Relaxed point defects in RaBiBO5 (P-62c)

Each is one defect in a periodic cell, named by the atoms that it adds and removes. Nearby atoms may have rearranged, and its site needn't be the most stable one. Unless it was free, the lattice is the bulk crystal's, which may come from another functional.

One B vacancy (B7Bi8O40Ra8, net moment 1 μB), relaxed in r2SCAN:
63
Lattice="-10.1959 0 0 5.0979 -8.8299 0 0 0 10.4893" pbc="T T T"
Ra -2.546 -4.454 0.014
O -7.685 -1.515 0.543
O 0.151 -5.853 0.669
O -5.199 -5.725 0.67
O -2.569 -1.56 0.676
O -1.215 -7.671 2.514
O 1.735 -8.242 2.615
O 4.07 -7.703 2.626
B 2.743 -7.321 2.631
O -2.93 -6.159 2.636
O 2.422 -5.986 2.647
Bi 0.152 -5.773 2.624
Bi -5.143 -5.703 2.621
O -1.109 -3.902 2.606
O -3.936 -3.7 2.596
O -6.288 -3.529 2.605
O 1.182 -3.484 2.622
B -0.102 -2.971 2.614
B -5.055 -2.916 2.6
Bi -7.646 -1.715 2.609
O -4.953 -1.56 2.606
O -0.325 -1.624 2.614
Bi -2.654 -1.462 2.613
O -2.48 -7.45 3.1
O -2.578 -1.565 4.549
O 0.087 -5.846 4.581
O -5.197 -5.715 4.571
O -7.667 -1.514 4.676
Ra -0.081 -8.82 5.215
Ra -2.555 -4.458 5.209
Ra 0.02 -0.033 5.243
Ra -7.654 -4.382 5.368
O 2.551 -7.509 5.903
O -2.59 -7.343 5.927
O -4.988 -2.877 5.913
O -0.134 -2.884 5.91
O -3.666 -0.677 7.848
Bi 2.581 -7.503 7.852
Bi -2.588 -7.346 7.88
O -0.368 -7.278 7.873
O -5.456 -7.11 7.858
B 0.044 -5.968 7.863
B -5.097 -5.787 7.864
O 1.379 -5.657 7.854
O -3.763 -5.464 7.876
O -0.906 -4.981 7.863
O -6.044 -4.795 7.859
Bi -0.165 -2.928 7.859
O -8.161 -2.811 7.863
Bi -5 -2.843 7.86
O -2.68 -2.833 7.854
B -7.751 -1.501 7.872
B -2.553 -1.472 7.851
O -6.42 -1.178 7.87
O -1.304 -0.908 7.853
O -8.683 -0.49 7.879
O 2.55 -7.512 9.802
O -2.587 -7.337 9.835
O -4.976 -2.882 9.806
O -0.141 -2.886 9.808
Ra -7.651 -4.389 10.352
Ra -0.076 -8.825 10.488
Ra -0.003 -0.035 10.478
